Relaxed surfaces of HgBi2 (P-3m1)

Miller indices refer to the conventional cell with roughly a = 4.5 Å, c = 5.8 Å. A slab's termination, or an adsorbate's site, needn't be the most stable one. Unless it was free, the lattice is the bulk crystal's, which may come from another functional.

A (0001) slab (12 Bi and 6 Hg atoms), relaxed in r2SCAN:
18
Lattice="4.4983 0 0 0 7.7913 0 0 0 31.9142" pbc="T T F"
Hg 0 0.019 6.937
Bi 0 2.711 9.049
Bi 2.249 6.319 9.139
Bi 2.249 1.268 10.568
Bi 0 5.173 10.886
Hg 0 0.123 12.935
Hg 2.249 3.704 12.94
Bi 2.249 6.452 15.103
Bi 0 2.635 15.169
Bi 2.249 1.26 16.745
Bi 0 5.235 16.811
Hg 0 0.192 18.975
Hg 2.249 3.773 18.979
Bi 2.249 6.514 21.028
Bi 0 2.628 21.346
Bi 0 5.368 22.776
Bi 2.249 1.185 22.865
Hg 2.249 3.876 24.978

A (0001) slab (6 Bi and 3 Hg atoms), relaxed in r2SCAN with the first 3 atoms held:
9
Lattice="4.4983 0 0 -2.2492 3.8956 0 0 0 29.845" pbc="T T F"
Bi 0 2.597 13.048
Bi 2.249 1.299 14.728
Hg 0 0 16.797
Bi 0 2.597 7.031
Bi 2.249 1.299 8.665
Hg 0 0 10.894
Bi 0 2.597 19.004
Bi 2.249 1.299 20.649
Hg 0 0 23.122

A (01-11) slab (10 Bi and 5 Hg atoms), relaxed in r2SCAN:
15
Lattice="4.4983 0 0 -2.2492 7.0019 0 0 0 27.5526" pbc="T T F"
Hg 2.249 6.809 7.046
Bi 0.003 4.186 7.319
Bi 2.253 2.196 7.955
Bi 0 4.938 10.265
Bi -0.001 0.014 10.395
Hg 2.252 2.466 10.971
Bi 2.248 6.773 13.599
Hg 0 4.335 13.776
Bi 2.251 1.896 13.953
Hg 2.247 6.204 16.582
Bi 2.25 1.654 17.157
Bi 0 3.731 17.288
Bi 2.245 6.474 19.598
Bi -0.003 4.484 20.233
Hg 2.25 1.861 20.506

A (01-12) slab (28 Bi and 14 Hg atoms), relaxed in r2SCAN:
42
Lattice="8.9966 0 0 0 9.7239 0 0 0 30.7761" pbc="T T F"
Hg 0.038 0.046 7.285
Bi 2.371 7.279 8.196
Bi 6.705 7.312 8.209
Bi 0.027 5.389 8.637
Bi 4.55 5.398 9.225
Hg 6.782 3.011 9.369
Hg 2.241 3.127 9.756
Bi 4.521 0.703 10.441
Bi 0.01 0.842 10.555
Bi 2.225 8.476 10.993
Bi 6.809 8.462 11.01
Hg 0.115 5.796 11.61
Hg 4.474 6.172 12.11
Bi 6.753 3.919 12.758
Bi 2.263 3.959 13.126
Bi 4.529 1.834 13.282
Bi 8.982 1.892 13.442
Hg 2.263 9.338 14.172
Hg 6.741 9.319 14.29
Bi 0.04 6.976 14.77
Bi 4.471 7.051 15.078
Bi 6.775 5.075 15.698
Bi 2.209 5.15 16.006
Hg 4.505 2.807 16.486
Hg 8.982 2.788 16.604
Bi 2.264 0.51 17.334
Bi 6.716 0.568 17.494
Bi 8.983 8.167 17.65
Bi 4.493 8.207 18.018
Hg 6.772 5.954 18.666
Hg 2.134 6.33 19.166
Bi 0.024 3.649 19.783
Bi 4.436 3.663 19.766
Bi 2.239 1.56 20.221
Bi 6.725 1.699 20.335
Hg 0.008 8.999 21.02
Hg 4.464 9.115 21.407
Bi 6.695 6.728 21.551
Bi 2.222 6.737 22.139
Bi 4.541 4.813 22.567
Bi 8.875 4.847 22.58
Hg 2.211 2.356 23.491

A (11-20) slab (14 Bi and 7 Hg atoms), relaxed in r2SCAN:
21
Lattice="5.8181 0 0 0 7.7913 0 0 0 27.9549" pbc="T T F"
Hg 0 0 7.138
Bi 3.519 2.469 7.081
Bi 2.299 5.322 7.081
Hg 0 3.896 7.92
Bi 2.131 1.322 9.522
Bi 3.688 6.469 9.522
Bi 3.845 2.662 11.669
Bi 1.973 5.13 11.669
Hg 0 0 11.89
Bi 2.242 1.419 13.977
Hg 0 3.896 13.977
Bi 3.576 6.372 13.977
Hg 0 0 16.065
Bi 3.845 2.662 16.285
Bi 1.973 5.13 16.285
Bi 2.131 1.322 18.433
Bi 3.688 6.469 18.433
Hg 0 3.896 20.035
Hg 0 0 20.817
Bi 3.519 2.469 20.874
Bi 2.299 5.322 20.874
